Relaxed structures: Ag3Sc on amorphous Al2O3

The learned potential PET-MAD made the oxide and the electrode by melting and quenching. DFT then relaxed the atoms toward forces of 0.1 eV/Å.

A periodic stack of oxide and electrode (Ag48Al58O87Sc16), relaxed in r2SCAN:
209
Lattice="10.5 0 0 0 10.5 0 0 0 28.2471" pbc="T T T"
O 8.907 2.303 0.058
Al 1.529 2.906 0.245
O 0.784 6.602 0.168
O 8.783 8.218 0.285
O 9.014 5.699 0.354
O 6.369 6.575 0.351
Al 8.43 10.031 0.424
O 4.366 10.095 0.391
O 3.331 2.433 0.54
Al 4.66 1.228 0.713
O 0.181 3.904 0.941
O 1.805 9.331 0.936
Al 5.072 5.615 1.06
Al 7.393 7.665 1.228
O 0.971 1.397 1.253
O 3.446 6.252 1.278
O 6.955 9.302 1.47
Al 10.421 5.553 1.554
Al 9.123 2.253 1.829
O 8.556 0.555 1.908
O 5.815 1.347 2.031
O 7.789 3.382 2.352
O 5.718 4.928 2.506
Al 6.915 0.024 2.731
O 1.077 6.227 2.743
Al 2.012 9.463 2.654
O 7.34 6.915 2.813
Al 2.771 6.482 2.87
Al 1.011 1.273 3.049
Al 7.625 5.081 3.024
O 10.199 2.463 3.244
Al 6.427 2.559 3.178
O 9.389 5.432 3.164
O 2.702 0.483 3.271
O 0.409 10.026 3.335
O 2.773 8.127 3.557
O 3.326 5.222 3.916
O 6.06 9.412 4.001
O 7.259 1.249 4.111
O 5.088 3.037 4.181
Al 0.101 6.164 4.244
Al 6.668 7.713 4.232
Al 5.115 4.86 4.257
O 7.042 4.598 4.646
O 5.394 6.608 4.842
O 1.438 1.985 4.869
Al 0.065 3.103 4.869
O 0.483 7.712 5.039
Al 0.085 9.47 4.98
Al 2.636 0.736 5.062
O 0.824 4.738 5.156
O 7.901 7.925 5.38
Al 2.444 8.214 5.4
Al 5.354 10.037 5.541
O 4.284 0.969 5.635
Al 2.61 4.978 5.557
Al 8.035 1.255 5.696
O 9.035 2.836 5.722
O 1.737 9.825 5.669
O 9.249 10.291 5.804
Al 4.892 2.651 5.917
O 4.205 8.757 5.953
O 4.087 4.208 6.127
Al 7.695 4.009 6.186
O 2.849 6.646 6.16
Al 4.601 7.068 6.358
O 6.619 2.537 6.522
Al 8.096 9.102 6.597
O 6.824 10.431 6.564
O 7.796 5.277 7.296
O 5.423 6.795 7.838
O 8.11 8.17 8.061
Al 7.186 6.59 8.256
Sc 6.61 1.381 8.395
Ag 9.433 2.77 8.883
Ag 4.078 0.644 9.118
Ag 1.304 4.275 9.332
Ag 3.923 3.335 9.629
Ag 6.606 4.045 9.615
Sc 4.394 6.434 9.644
Ag 2.734 8.976 9.804
Ag 9.236 5.355 9.915
Sc 8.819 8.455 9.953
Ag 1.036 6.942 10.1
Sc 1.358 1.513 10.155
Ag 8.635 0.652 10.328
Ag 6.938 6.606 10.879
Sc 5.572 9.201 11.029
Ag 5.87 1.507 11.139
Ag 0.352 9.596 11.48
Ag 8.213 3.145 11.613
Ag 2.802 5.308 11.652
Ag 3.216 0.326 11.96
Sc 5.308 4.016 12.232
Sc 0.21 4.367 12.184
Ag 9.825 7.117 12.298
Sc 2.443 8.073 12.499
Ag 0.126 1.447 12.778
Ag 2.606 2.843 12.767
Ag 4.928 6.77 12.833
Sc 7.867 0.572 13.087
Ag 7.431 8.257 13.207
Ag 7.536 5.467 13.345
Ag 4.874 9.45 13.806
Ag 4.961 1.737 13.994
Ag 8.777 3.223 14.285
Sc 2.467 5.516 14.536
Sc 10.188 8.764 14.553
Sc 2.299 0.613 14.741
Ag 10.075 5.764 14.743
Ag 5.152 4.62 14.988
Ag 0.956 3.219 15.087
Ag 9.743 0.933 15.425
Ag 2.664 8.307 15.523
Ag 7.451 9.842 15.531
Sc 5.755 7.436 15.649
Sc 6.76 2.228 16.052
Ag 7.597 5.046 16.095
Ag 4.794 0.031 16.368
Ag 3.528 2.834 16.446
Ag 8.603 7.467 16.702
Ag 3.623 5.994 17.07
Ag 0.854 6.809 17.083
Ag 9.959 4.179 17.355
Ag 10.239 9.523 17.526
Ag 0.905 1.848 17.565
Ag 2.42 10.119 17.798
Ag 8.664 1.314 18.097
Ag 4.491 8.403 18.178
Ag 7.126 9.3 18.238
Ag 6.383 6.386 18.446
Ag 5.817 1.352 18.587
Ag 7.359 3.708 18.564
Sc 1.892 4.695 18.907
Ag 4.686 4.346 19.062
Ag 3.118 2.047 19.186
Sc 9.025 5.996 19.361
O 1.974 5.754 20.626
O 9.804 7.249 20.817
O 5.778 1.373 20.866
O 8.424 4.818 20.984
Al 6.696 5.345 21.163
Al 3.639 5.277 21.432
O 6.931 7.182 21.411
Al 0.74 6.558 21.61
O 8.03 9.643 21.684
Al 6.757 0.254 21.785
O 5.273 4.281 21.81
Al 8.526 8.008 21.827
Al 5.612 2.566 22.108
O 4.227 6.901 22.256
Al 5.645 7.969 22.368
O 5.326 9.727 22.488
Al 8.871 4.612 22.692
O 0.028 5.301 22.743
O 1.443 7.558 22.871
O 7.045 1.613 22.968
O 2.784 4.96 23.02
O 7.195 5.116 23.162
O 4.438 1.97 23.323
O 9.122 7.561 23.481
O 9.234 3.251 23.639
Al 4.433 0.129 23.695
Al 2.974 6.762 23.682
Al 1.259 4.753 23.905
O 6.433 7.662 23.929
O 2.742 0.521 24.215
Al 8.215 2.042 24.227
Al 2.965 2.314 24.3
Al 6.121 5.936 24.275
Al 0.244 7.463 24.371
O 1.408 3.071 24.455
O 3.357 8.46 24.626
O 4.45 6.117 24.881
O 1.509 6.217 24.905
Al 8.028 7.587 24.935
O 0.455 9.219 24.914
Al 2.127 9.661 25.129
O 5.349 0.24 25.234
O 9.554 1.211 25.165
O 8.023 9.325 25.435
O 7.089 2.313 25.573
Al 5.406 1.92 25.722
Al 0.16 2.575 25.687
O 3.917 2.853 25.706
O 7.133 6.126 25.739
Al 9.611 10.052 25.786
O 9.597 7.242 25.914
Al 4.345 7.587 25.861
O 10.025 4.033 26.312
Al 6.508 9.793 26.261
O 5.634 8.39 26.602
O 2.231 10.023 26.827
O 1.113 1.889 27.05
Al 6.629 5.445 27.249
O 3.208 7.476 27.239
Al 7.35 2.19 27.418
Al 3.912 3.458 27.413
O 7.31 0.327 27.466
O 5.466 2.117 27.539
O 7.451 3.988 27.527
O 9.949 10.182 27.532
O 2.375 4.381 27.632
Al 9.761 7.048 27.635
O 4.961 4.844 27.697
Al 9.241 4.039 27.839
Al 1.039 0.285 28.037
Al 2.39 6.096 27.985
Al 3.145 9.103 28.027

A periodic stack of oxide and electrode (Ag48Al58O87Sc16), relaxed in r2SCAN:
209
Lattice="10.5 0 0 0 10.5 0 0 0 27.7571" pbc="T T T"
O 2.463 1.581 0.235
O 7.28 2.456 0.217
O 6.956 7.512 0.589
Al 8.413 1.181 0.729
O 2.302 9.571 0.841
Al 2.233 7.766 0.947
Al 0.419 9.78 1.036
O 5.242 3.553 1.093
Al 7.056 4.111 1.146
O 4.177 7.771 1.11
O 0.402 3.087 1.172
Al 1.523 4.591 1.319
Al 2.534 0.635 1.686
O 0.497 8.116 1.717
O 2.233 6.259 1.905
O 10.42 5.241 2.038
O 8.818 0.516 2.246
O 6.691 5.498 2.304
O 0.938 0.425 2.384
Al 9.795 3.637 2.418
Al 7.254 7.149 2.361
Al 4.241 3.186 2.509
O 8.055 3.534 2.464
O 2.699 3.981 2.547
O 3.78 1.391 2.798
Al 0.059 6.808 2.81
Al 4.408 7.864 2.863
O 8.818 7.218 3.199
O 6.124 8.277 3.153
Al 10.057 0.805 3.438
Al 2.574 5.437 3.639
O 3.619 9.225 3.728
O 10.09 2.583 3.816
O 5.178 3.75 3.911
Al 7.051 4.479 3.884
O 4.044 6.472 3.936
Al 4.175 0.388 4.205
O 1.117 6.328 4.204
O 5.917 0.296 4.621
O 8.96 4.988 4.669
O 6.781 6.091 4.842
Al 6.37 9.076 4.766
O 10.027 10.326 4.823
O 7.394 3.049 5.017
Al 8.487 6.743 4.986
O 2.607 4.054 5.081
Al 9.147 3.318 5.161
Al 5.16 6.467 5.393
O 7.833 8.539 5.447
Al 4.315 3.772 5.525
Al 3.337 8.849 5.591
Al 6.548 1.667 5.704
O 5.058 8.238 5.71
O 3.38 0.126 5.792
O 9.892 7.448 5.918
Al 9.425 9.2 5.949
Al 0.962 6.65 5.976
O 4.884 2.216 6.203
Al 1.363 3.582 6.335
O 2.228 7.794 6.266
O 10.198 2.671 6.43
O 4.72 5.181 6.42
O 7.772 1.065 6.706
O 0.859 5.148 6.846
Al 3.691 1.209 7.259
O 2.293 2.389 7.25
Al 9.334 1.302 7.408
O 9.782 10.005 7.505
Ag 5.398 8.866 8.396
Ag 9.64 4.637 8.556
Ag 5.255 5.99 8.592
Ag 7.918 6.901 8.843
Ag 7.017 3.797 8.997
Sc 1.682 2.031 9.156
Ag 2.947 7.623 9.175
Sc 10.052 9.708 9.448
Ag 2.851 4.681 9.512
Ag 4.705 2.261 9.807
Ag 9.171 2.1 9.852
Ag 0.22 6.806 9.881
Sc 3.622 10.258 10.239
Ag 6.676 10.382 10.345
Sc 5.696 7.587 10.921
Ag 0.535 4.002 10.952
Sc 8.182 5.198 11.137
Ag 5.262 4.798 11.175
Ag 8.49 8.119 11.333
Ag 0.782 0.898 11.502
Ag 1.585 8.689 11.465
Ag 6.911 2.552 11.634
Ag 2.92 6.269 11.76
Sc 3.093 3.112 12.13
Ag 8.671 0.418 12.209
Ag 4.939 0.83 12.593
Ag 0.059 6.065 12.658
Ag 4.16 8.752 12.961
Ag 10.13 8.759 13.479
Ag 2.321 0.396 13.65
Ag 0.671 2.812 13.63
Ag 8.669 3.728 13.565
Ag 7.827 6.381 13.745
Sc 7.045 9.065 13.712
Sc 4.939 6.092 13.826
Ag 2.034 7.453 14.145
Ag 7.057 1.537 14.392
Ag 4.662 2.922 14.496
Ag 2.477 4.76 14.594
Sc 9.704 0.623 14.994
Sc 10.337 5.695 15.43
Sc 4.368 10.088 15.528
Sc 7.038 4.22 15.843
Sc 2.147 2.175 15.95
Ag 8.957 8.129 15.879
Ag 1.358 9.452 15.876
Ag 6.199 7.278 16.22
Ag 9.7 3.145 16.332
Ag 7.222 10.216 16.488
Ag 4.416 4.758 16.668
Ag 3.289 7.367 16.666
Ag 5.538 1.927 17.017
Ag 1.714 4.831 17.448
Ag 8.396 5.844 17.613
Ag 0.442 7.328 17.844
Ag 9.856 10.016 17.812
Ag 5.135 9.292 18.129
Ag 2.652 10.435 18.059
Ag 0.638 1.859 18.355
Ag 3.353 2.699 18.44
Sc 8.017 1.585 18.637
Sc 7.854 8.3 18.647
Ag 6.416 4.148 18.729
Sc 9.946 4.28 19.188
O 7.652 0.717 20.526
Al 3.527 0.569 20.563
O 4.895 1.789 20.612
O 8.006 8.435 20.64
O 2.322 9.855 20.77
O 5.143 4.384 21.02
Al 9.258 2.379 21.118
O 0.001 3.751 21.073
Al 8.866 9.97 21.229
O 10.172 0.847 21.275
O 2.577 2.07 21.28
Al 6.116 0.829 21.407
O 4.947 9.976 21.416
Al 4.089 3.107 21.543
Al 0.95 10.192 21.689
O 5.795 7.192 21.813
Al 7.628 7.161 21.767
Al 1.473 3.297 21.88
O 10.267 8.915 21.998
O 7.583 5.368 22.124
O 2.706 4.508 22.157
Al 5.774 5.446 22.151
Al 4.871 8.578 22.44
O 8.666 2.676 22.842
O 8.337 10.167 22.942
O 6.383 1.516 22.978
Al 8.477 4.387 23.326
O 8.239 7.537 23.35
O 1.37 0.032 23.427
O 4.266 2.952 23.384
O 0.972 2.873 23.545
O 3.439 8.54 23.54
Al 9.469 8.826 23.628
Al 3.534 4.521 23.692
Al 7.997 1.173 23.832
O 5.076 5.431 23.834
O 5.818 8.912 23.928
O 9.88 5.018 24.21
Al 1.948 9.106 24.287
Al 0.699 1.348 24.379
Al 5.38 1.984 24.41
O 0.472 8.21 24.611
Al 7.184 8.117 24.652
Al 0.785 4.143 24.759
O 9.572 0.889 24.892
O 7.558 4.433 24.87
O 2.368 4.989 24.943
Al 4.391 9.395 24.948
O 4.286 0.692 24.951
O 6.852 1.15 25.303
O 8.529 9.022 25.309
Al 5.923 5.127 25.439
O 1.659 1.655 25.79
O 5.309 3.41 25.839
O 6.81 6.795 25.773
O 2.759 9.547 25.801
Al 9.013 4.704 25.967
O 10.394 3.591 26.214
Al 0.308 7.671 26.317
O 5.417 9.007 26.438
Al 9.252 10.321 26.372
Al 3.12 0.776 26.455
O 9.534 6.454 26.522
Al 6.267 0.095 26.625
Al 2.847 5.603 26.594
O 4.586 6.069 26.617
O 1.861 7.072 27.01
Al 7.923 6.683 27.163
O 10.375 9.139 27.17
O 4.908 0.988 27.365
Al 0.867 2.384 27.355
Al 5.576 2.6 27.402
O 2.184 4.316 27.495
O 7.778 4.946 27.452
Al 5.285 7.544 27.485
O 7.775 10.369 27.457
O 10.027 1.038 27.604

A periodic stack of oxide and electrode (Ag48Al58O87Sc16), relaxed in r2SCAN:
209
Lattice="10.5 0 0 0 10.5 0 0 0 28.1506" pbc="T T T"
O 8.429 8.121 0.107
Al 10.199 7.787 0.214
O 6.47 10.466 0.215
O 5.786 7.404 0.299
O 0.988 0.889 0.428
O 8.614 2.028 0.496
Al 6.521 5.825 0.659
Al 6.819 8.738 0.757
Al 2.662 1.176 1.098
O 5.019 4.853 1.123
Al 3.618 5.979 1.224
Al 10.141 1.713 1.33
Al 2.394 8.706 1.448
Al 7.391 0.886 1.58
O 0.845 7.791 1.587
O 3.247 2.642 1.822
O 6.185 2.11 1.989
Al 4.942 3.298 2.13
O 7.34 6.096 2.125
O 2.319 5.209 2.19
O 3.546 7.586 2.23
O 2.526 10.291 2.25
O 7.143 9.49 2.348
O 9.128 0.691 2.417
O 0.469 2.89 2.362
Al 1.149 6.388 2.837
O 10.125 5.572 2.969
Al 2.349 3.487 3.122
Al 8.439 5.925 3.362
O 4.271 3.98 3.649
Al 10.139 3.758 3.745
Al 2.197 0.11 3.991
Al 7.186 8.864 3.98
Al 9.459 0.567 4.117
Al 3.763 7.805 4.053
O 2.647 1.781 4.267
O 8.443 4.355 4.26
O 1.789 7.252 4.254
O 8.257 7.408 4.383
O 5.629 8.123 4.372
O 1.286 4.16 4.454
O 0.509 10.197 4.551
O 9.875 2.171 4.718
O 3.353 9.464 4.711
O 7.917 10.408 4.889
Al 4.564 4.762 5.18
O 4.037 6.467 5.277
O 5.473 1.686 5.424
Al 3.802 1.965 5.636
O 6.181 5.239 5.765
Al 7.724 4.31 5.911
Al 5.608 7.196 5.942
Al 1.31 7.258 5.976
Al 6.93 1.071 6.077
O 3.461 3.691 6.136
Al 1.756 4.203 6.143
Al 8.64 7.171 6.144
O 10.152 8.029 6.203
Al 0.378 9.646 6.32
O 7.988 2.563 6.436
Al 9.77 2.178 6.501
Al 3.459 9.566 6.547
O 8.888 5.481 6.628
O 1.893 8.781 6.73
O 3.095 0.792 6.813
O 1.321 5.752 6.818
O 7.127 7.796 6.775
O 4.802 8.535 6.995
O 10.424 0.64 7.057
O 0.591 3.219 7.063
O 6.681 0.159 7.572
Al 6.291 8.931 8.001
Sc 1.752 1.52 8.3
Sc 10.37 5.003 8.255
Ag 7.652 6.048 9.052
Ag 9.592 0.445 9.546
Ag 5.6 3.912 9.472
Ag 9.94 8.118 9.512
Sc 6.491 0.927 9.554
Ag 2.701 4.37 9.639
Ag 8.401 3.256 9.792
Ag 4.874 6.764 9.867
Ag 6.975 8.547 10.436
Ag 4.18 9.728 10.431
Ag 2.109 7.074 10.514
Ag 0.581 2.808 10.582
Ag 10.013 5.77 10.933
Sc 1.452 9.943 11.095
Sc 3.501 2.08 11.22
Sc 7.2 5.392 11.58
Ag 6.393 2.664 11.886
Ag 4.309 4.87 11.89
Sc 8.998 1.148 12.107
Ag 9.213 8.802 12.097
Ag 6.128 10.427 12.525
Ag 9.275 3.764 12.82
Sc 1.522 4.888 12.837
Sc 4.139 7.721 12.82
Ag 1.369 7.676 13.137
Ag 1.284 2.063 13.156
Ag 6.918 7.613 13.287
Ag 3.329 10.479 13.295
Ag 9.421 6.404 13.61
Ag 0.431 10.074 13.899
Ag 3.662 3.272 14.197
Ag 5.907 4.959 14.161
Ag 7.303 2.349 14.407
Sc 8.08 9.998 14.663
Ag 3.134 6.024 15.07
Ag 5.462 8.891 15.176
Ag 5.03 1.082 15.331
Ag 9.818 1.779 15.4
Ag 1.136 3.996 15.607
Ag 2.671 8.745 15.554
Sc 8.652 4.554 15.68
Sc 2.136 1.078 15.765
Ag 8.195 7.503 15.866
Sc 0.542 6.859 16.035
Ag 10.389 9.605 16.504
Sc 5.645 6.318 16.615
Ag 5.962 3.542 16.688
Ag 7.142 0.995 17.105
Ag 3.407 4.549 17.543
Ag 4.584 9.597 17.645
Ag 4.15 1.807 17.957
Ag 1.455 2.52 18.188
Ag 8.178 9.097 18.224
Ag 9.666 1.053 18.328
Ag 0.507 5.118 18.31
Ag 8.368 6.161 18.29
Ag 1.985 10.192 18.334
Ag 8.245 3.382 18.443
Sc 3.065 7.097 18.721
Ag 0.263 7.882 18.717
Ag 5.976 7.693 18.957
Sc 5.997 4.96 19.767
Al 8.661 9.744 20.686
Al 8.467 2.032 20.854
O 3.171 6.797 20.896
O 10.425 8.824 20.995
O 7.35 0.517 21.143
O 9.721 0.68 21.103
O 4.388 4.185 21.089
O 7.035 3.317 21.227
O 2.617 9.855 21.281
O 4.748 1.307 21.375
O 6.899 5.901 21.373
O 1.555 1.71 21.521
O 5.343 8.765 21.482
Al 0.749 10.363 21.52
Al 3.56 8.385 21.628
Al 3.093 0.969 21.849
Al 5.416 2.926 21.768
Al 3.168 5.242 21.841
Al 5.884 10.462 21.839
O 9.409 3.278 21.886
Al 6.641 7.542 21.959
O 8.159 8.449 22.003
Al 9.763 7.666 22.117
Al 8.124 4.663 22.163
Al 0.604 2.983 22.296
O 1.498 4.619 22.349
O 9.511 5.913 22.268
O 0.903 10.083 23.293
Al 0.408 5.68 23.373
O 0.538 7.45 23.4
O 3.307 8.106 23.355
O 5.387 2.891 23.514
O 3.854 5.426 23.496
O 5.675 0.011 23.58
O 3.155 1.116 23.626
O 6.142 7.376 23.683
O 7.625 4.803 23.842
O 0.645 2.462 24.02
Al 1.731 8.539 24.173
Al 4.426 6.986 24.34
Al 1.555 0.83 24.403
Al 4.728 1.444 24.42
Al 4.762 4.222 24.535
Al 7.01 6.135 24.707
O 0.37 5.125 25.053
Al 5.833 9.521 25.094
O 5.427 5.622 25.381
O 1.929 9.787 25.45
O 3.973 2.924 25.453
O 2.215 7.161 25.547
Al 0.434 3.334 25.586
O 4.644 8.25 25.677
O 7.44 9.365 25.669
O 8.367 6.765 25.752
O 5.065 0.439 25.86
O 1.397 1.553 26.143
O 9.378 3.597 26.45
Al 8.6 8.459 26.459
Al 9.13 5.4 26.649
Al 1.564 5.804 26.569
Al 2.83 2.566 26.686
O 1.794 4.004 26.735
Al 3.287 7.955 26.773
O 6.412 2.532 27.041
O 10.326 9.055 27.034
Al 1.231 10.266 27.023
Al 5.504 1.13 27.396
Al 7.928 3.151 27.473
O 0.002 6.252 27.469
O 7.723 4.949 27.745
O 3.691 1.457 27.817
O 2.933 6.471 27.8
O 2.547 9.18 27.901

A periodic stack of oxide and electrode (Ag48Al58O87Sc16), relaxed in r2SCAN:
209
Lattice="10.5 0 0 0 10.5 0 0 0 27.5774" pbc="T T T"
O 7.69 3.263 0.013
O 7.914 0.49 0.238
O 8.688 5.863 0.166
O 4.939 3.311 0.377
O 5.58 6.751 0.53
Al 4.702 5.204 0.583
Al 7.376 7.079 0.616
O 2.919 5.328 0.946
O 3.511 8.57 0.939
O 4.274 0.714 0.978
Al 1.896 7.638 1.145
Al 0.412 2.134 1.235
O 0.446 6.373 1.236
Al 2.662 10.23 1.165
Al 6.459 3.269 1.269
O 6.888 8.562 1.559
O 1.16 3.58 1.75
O 1.842 1.214 1.809
Al 5.1 8.143 1.751
O 1.311 9.225 1.929
Al 7.997 0.792 1.953
O 5.952 4.712 2.098
O 6.538 1.79 2.244
O 9.497 1.759 2.244
Al 1.722 5.189 2.37
O 7.866 6.546 2.503
Al 5.052 0.844 2.562
Al 9.671 6.355 2.554
O 2.291 6.937 2.803
Al 2.348 2.545 2.973
O 5.037 9.632 2.964
Al 7.929 8.469 3.067
O 9.698 8.025 3.187
O 8.035 10.191 3.219
O 4.957 7.078 3.272
O 2.857 4.201 3.417
Al 6.256 5.751 3.545
Al 0.537 9.103 3.533
O 3.943 1.754 3.576
O 0.205 5.341 3.559
Al 9.975 1.52 3.917
O 1.085 2.205 4.199
Al 3.288 7.223 4.218
O 10.388 10.417 4.521
Al 5.58 9.116 4.605
O 7.125 8.155 4.695
O 5.197 4.981 4.872
O 7.548 5.463 4.893
O 1.532 8.535 4.934
O 8.66 1.688 5.046
Al 3.535 4.528 5.002
Al 0.678 5.457 5.248
O 5.666 0.274 5.264
O 2.483 5.962 5.307
O 4.058 8.483 5.307
Al 4.368 1.669 5.376
O 5.962 2.631 5.748
Al 7.081 1.288 5.764
O 2.87 0.668 5.925
Al 1.64 2.232 5.907
O 3.254 3.054 5.897
O 10.058 6.713 5.912
Al 8.03 6.909 5.859
Al 6.579 4.34 6.028
Al 2.746 9.437 6.029
O 0.668 3.954 6.132
Al 9.543 0.352 6.157
Al 0.489 8.12 6.449
O 0.174 1.607 6.802
O 9.771 9.251 6.922
O 7.903 0.367 7.016
O 8.204 3.706 6.963
Al 9.938 3.286 7.226
O 1.878 8.733 7.404
Ag 4.934 4.649 8.11
Ag 6.726 6.9 8.094
Sc 8.178 9.289 8.235
Ag 2.599 6.017 8.609
Sc 7.833 4.389 8.805
Ag 0.237 4.735 9.434
Sc 1.675 9.042 9.422
Ag 3.862 0.428 9.639
Ag 10.457 2.042 9.588
Ag 4.552 8.053 9.732
Ag 5.703 2.673 9.986
Sc 2.894 3.248 10.193
Ag 9.951 7.264 10.254
Ag 5.729 5.604 10.469
Ag 6.426 10.432 10.515
Ag 9.36 9.948 10.764
Ag 8.17 2.181 11.171
Ag 1.67 0.847 11.298
Sc 2.162 6.394 11.268
Sc 7.24 7.891 11.482
Ag 8.332 5.079 11.574
Sc 0.248 3.596 12.215
Sc 3.928 9.347 12.244
Ag 4.31 1.642 12.268
Ag 0.974 8.936 12.526
Sc 5.914 3.881 12.77
Ag 4.778 6.595 12.765
Ag 3.03 4.26 12.922
Ag 9.937 0.798 13.123
Ag 10.287 6.396 13.078
Sc 6.951 0.411 13.267
Ag 8.337 2.972 13.849
Ag 7.319 6.231 13.938
Sc 2.1 1.594 13.971
Ag 2.422 7.008 13.997
Ag 8.823 8.804 14.002
Ag 5.907 8.55 14.412
Ag 4.568 0.416 14.991
Ag 4.273 3.131 15.172
Ag 9.346 5.1 15.419
Sc 1.683 4.721 15.509
Ag 10.451 2.504 15.628
Ag 0.38 10.22 15.55
Ag 4.465 5.935 15.697
Ag 0.368 7.479 15.708
Ag 6.765 4.051 15.8
Sc 3.151 8.751 16.051
Ag 8.037 1.123 16.235
Ag 7.064 6.943 16.639
Ag 2.405 1.468 16.818
Ag 8.908 9.042 17.133
Ag 6.089 9.699 17.1
Ag 5.6 1.986 17.491
Ag 2.203 6.358 17.802
Ag 8.6 3.404 17.939
Ag 3.648 3.943 17.909
Sc 9.734 6.197 18.01
Ag 0.869 3.744 18.108
Ag 4.634 7.6 18.23
Ag 1.112 8.943 18.186
Sc 10.364 0.956 18.306
Ag 6.247 4.934 18.375
Sc 3.579 10.442 18.814
Ag 7.279 8.166 19.228
O 9.335 6.157 19.94
Al 8.762 4.485 20.289
O 10.38 0.81 20.365
O 2.863 0.598 20.583
Al 1.161 10.133 20.818
O 7.637 1.97 21.133
Al 9.84 7.278 21.244
O 0.841 8.415 21.237
O 9.987 3.492 21.28
O 8.573 8.534 21.307
Al 9.318 1.811 21.351
Al 3.391 1.992 21.545
O 4.818 3.111 21.511
O 7.387 4.639 21.452
O 0.835 6.034 21.641
O 6.083 7.426 21.797
Al 6.568 3.097 21.863
O 2.405 3.425 21.942
Al 0.876 4.323 22.01
Al 1.953 7.294 22.222
O 3.318 6.029 22.413
O 3.409 8.468 22.356
Al 7.268 8.663 22.446
Al 3.976 4.394 22.533
O 1.414 0.06 22.645
Al 7.181 6.089 22.587
O 9.022 6.288 22.617
Al 4.646 7.162 22.843
O 6.734 10.159 23.044
O 3.88 1.075 23.055
O 9.32 1.16 23.055
O 5.631 5.254 23.145
Al 3.057 10 23.112
O 6.484 2.362 23.58
Al 7.615 0.96 23.681
O 0.48 4.577 23.723
Al 0.3 0.676 23.852
Al 10.223 6.204 23.883
O 1.029 7.482 23.935
O 7.332 7.564 23.892
Al 4.819 2.09 24.195
O 4.121 3.702 24.219
O 4.815 7.064 24.654
O 0.916 2.08 24.78
O 2.997 9.372 24.777
Al 5.023 5.238 24.952
Al 0.19 3.678 25.172
Al 1.402 8.591 25.317
O 0.492 10.147 25.28
O 7.915 0.692 25.436
Al 6.43 7.522 25.404
O 9.51 5.999 25.468
O 9.003 3.355 25.571
O 6.65 5.534 25.749
O 4.6 1.247 25.76
Al 4.063 10.007 26.023
O 5.657 9.293 26.071
Al 1.286 1.139 26.273
Al 8.175 4.816 26.33
O 4.011 5.071 26.405
O 0.879 4.699 26.507
Al 7.302 9.861 26.575
Al 8.552 1.912 26.686
O 7.688 8.107 26.659
O 1.184 7.652 26.84
O 2.46 2.591 26.924
Al 2.503 4.387 27.042
Al 10.435 6.234 27.025
O 2.506 10.488 26.956
O 10.346 1.66 27.228
Al 4.053 1.968 27.309
